Relaxed surfaces of Cr2GeC (P63/mmc)

Miller indices refer to the conventional cell with roughly a = 2.9 Å, c = 11.9 Å. A slab's termination, or an adsorbate's site, needn't be the most stable one. Unless it was free, the lattice is the bulk crystal's, which may come from another functional.

A (10-10) slab (12 C, 24 Cr and 12 Ge atoms), relaxed in PBEsol:
48
Lattice="2.9011 0 0 0 11.8805 0 0 0 30.2455" pbc="T T F"
Ge 1.451 2.97 7.216
Cr 0 1.09 8.2
Cr 0 4.85 8.2
C 1.451 5.991 8.786
C 1.451 11.83 8.786
Ge 0 2.97 9.731
Cr 0 6.91 9.719
Cr 0 10.911 9.719
Ge 1.451 8.91 10.275
Cr 1.451 1.04 10.546
Cr 1.451 4.9 10.546
C 0 5.969 11.353
C 0 11.852 11.353
Ge 1.451 2.97 12.214
Cr 1.451 6.975 12.201
Cr 1.451 10.846 12.201
Cr 0 1.022 13.038
Cr 0 4.919 13.038
Ge 0 8.91 12.961
C 1.451 -0.001 13.869
C 1.451 5.941 13.869
Ge 0 2.97 14.721
Cr 0 6.969 14.692
Cr 0 10.852 14.692
Ge 1.451 8.91 15.524
Cr 1.451 1.029 15.553
Cr 1.451 4.911 15.553
C 0 0.001 16.376
C 0 5.939 16.376
Cr 1.451 6.962 17.207
Cr 1.451 10.859 17.207
Ge 1.451 2.97 17.284
Cr 0 1.035 18.044
Cr 0 4.906 18.044
Ge 0 8.91 18.031
C 1.451 0.029 18.892
C 1.451 5.912 18.892
Cr 0 6.98 19.7
Cr 0 10.84 19.7
Ge 0 2.97 19.97
Cr 1.451 0.97 20.526
Cr 1.451 4.97 20.526
Ge 1.451 8.91 20.514
C 0 0.051 21.459
C 0 5.889 21.459
Cr 1.451 7.03 22.045
Cr 1.451 10.791 22.045
Ge 0 8.91 23.029

A (0001) slab (8 C, 16 Cr and 8 Ge atoms, net moment 0.9 μB), relaxed in PBEsol:
32
Lattice="2.9011 0 0 0 10.0739 0 0 0 26.1605" pbc="T T F"
Ge 0 3.251 7.094
Ge 1.451 0.866 7.174
Cr 1.451 4.104 9.107
Cr 0 6.712 9.099
Cr 1.451 9.34 9.128
Cr 0 1.694 9.201
C 1.451 7.567 10.009
C 0 5.03 10.052
C 0 0.011 10.153
C 1.451 2.535 10.198
Cr 1.451 5.869 11.104
Cr 0 8.372 11.107
Cr 1.451 0.846 11.221
Cr 0 3.395 11.202
Ge 0 6.725 13.035
Ge 0 1.689 13.125
Ge 1.451 4.2 13.096
Ge 1.451 9.237 13.064
Cr 1.451 5.883 14.939
Cr 0 8.432 14.959
Cr 1.451 0.832 15.056
Cr 0 3.335 15.054
C 0 5.048 16.008
C 1.451 7.572 15.963
C 0 10.067 16.109
C 1.451 2.53 16.152
Cr 1.451 4.303 17.032
Cr 0 6.731 16.959
Cr 0 1.675 17.062
Cr 1.451 9.141 17.054
Ge 1.451 5.903 18.987
Ge 0 8.288 19.067

A (10-12) slab (12 C, 24 Cr and 12 Ge atoms), relaxed in PBEsol:
48
Lattice="2.9011 0 0 0 12.9042 0 0 0 28.208" pbc="T T F"
Cr 1.451 4.873 7.403
Ge 1.451 7.267 7.503
C 0 3.933 8.23
Cr 0 9.26 8.2
C 1.451 10.521 8.308
Ge 1.451 0.904 8.609
Cr 0 11.753 8.823
Cr 1.451 3.35 9.407
Cr 0 5.555 9.504
Ge 0 7.945 10.181
Cr 1.451 10.109 10.306
C 1.451 4.897 10.635
C 0 11.396 10.67
Ge 0 1.832 10.899
Cr 1.451 12.65 11.075
Cr 0 4.301 11.811
Cr 1.451 6.518 11.754
Ge 1.451 8.95 12.555
Cr 0 11.066 12.62
C 0 5.909 12.939
C 1.451 12.343 12.979
Cr 0 0.72 13.298
Ge 1.451 2.833 13.301
Cr 1.451 5.285 14.097
Cr 0 7.492 14.113
Ge 0 9.945 14.909
Cr 1.451 12.058 14.912
C 0 0.434 15.231
C 1.451 6.869 15.27
Cr 1.451 1.712 15.59
Ge 0 3.828 15.655
Cr 1.451 8.476 16.399
Cr 0 6.259 16.456
Cr 0 0.127 17.135
Ge 1.451 10.945 17.311
C 1.451 1.381 17.539
C 0 7.88 17.575
Cr 0 2.668 17.904
Ge 1.451 4.832 18.028
Cr 1.451 7.223 18.705
Cr 0 9.427 18.803
Cr 1.451 1.024 19.387
Ge 0 11.873 19.6
C 0 2.256 19.901
Cr 1.451 3.517 20.009
C 1.451 8.844 19.979
Ge 0 5.51 20.707
Cr 0 7.905 20.807

A (10-11) slab (20 C, 40 Cr and 20 Ge atoms), relaxed in PBEsol with the first 30 atoms held:
80
Lattice="5.8127 0 0 1.448 12.1436 0 0 0 27.4017" pbc="T T F"
Cr 1.469 5.594 11.665
Cr 4.375 5.594 11.665
C 2.917 10.582 11.862
C 5.823 10.582 11.862
Cr 2.917 3.427 12.059
Cr 5.823 3.427 12.059
Cr 1.469 9.411 12.473
Cr 4.375 9.411 12.473
Ge 2.914 7.33 12.883
Ge 5.82 7.33 12.883
C 1.469 4.25 13.092
C 4.375 4.25 13.092
Ge 2.93 1.17 13.301
Ge 5.837 1.17 13.301
Cr 2.917 11.233 13.711
Cr 5.823 11.233 13.711
Cr 2.927 5.074 14.125
Cr 5.833 5.074 14.125
C 1.469 10.062 14.322
C 4.375 10.062 14.322
Cr 1.469 2.906 14.518
Cr 4.375 2.906 14.518
Cr 2.927 8.89 14.932
Cr 5.833 8.89 14.932
Ge 1.466 6.81 15.343
Ge 4.372 6.81 15.343
C 2.927 3.73 15.551
C 5.834 3.73 15.551
Ge 1.482 0.65 15.76
Ge 4.389 0.65 15.76
Cr 2.922 4.311 7.477
Cr 5.829 4.311 7.477
Ge 2.938 1.984 7.986
Ge 5.844 1.984 7.986
C 1.467 5.34 8.131
C 4.373 5.34 8.131
Cr 1.472 0.153 9.054
Cr 4.378 0.153 9.054
Cr 2.917 6.054 9.255
Cr 5.823 6.054 9.255
C 1.467 11.08 9.361
C 4.373 11.08 9.361
Cr 1.459 3.904 9.628
Cr 4.365 3.904 9.628
Cr 2.92 9.968 10.09
Cr 5.826 9.968 10.09
Ge 1.465 7.901 10.228
Ge 4.371 7.901 10.228
C 2.917 4.772 10.635
C 5.823 4.772 10.635
Ge 1.468 1.739 10.804
Ge 4.374 1.739 10.804
Cr 1.464 11.798 11.286
Cr 4.37 11.798 11.286
Cr 1.47 10.742 16.122
Cr 4.377 10.742 16.122
Cr 1.475 4.552 16.574
Cr 4.381 4.552 16.574
C 2.926 9.598 16.767
C 5.833 9.598 16.767
Cr 2.928 2.404 17.021
Cr 5.834 2.404 17.021
Cr 1.475 8.405 17.357
Cr 4.381 8.405 17.357
Ge 2.926 6.346 17.731
Ge 5.832 6.346 17.731
C 1.473 3.165 18.083
C 4.38 3.165 18.083
Ge 0.027 0.18 18.285
Ge 2.934 0.18 18.285
Cr 2.927 10.267 18.522
Cr 5.834 10.267 18.522
Cr 2.925 4.207 18.851
Cr 5.832 4.207 18.851
C 1.474 9.161 19.249
C 4.38 9.161 19.249
Cr 2.927 7.91 19.602
Cr 5.834 7.91 19.602
Ge 1.472 5.876 20.165
Ge 4.379 5.876 20.165
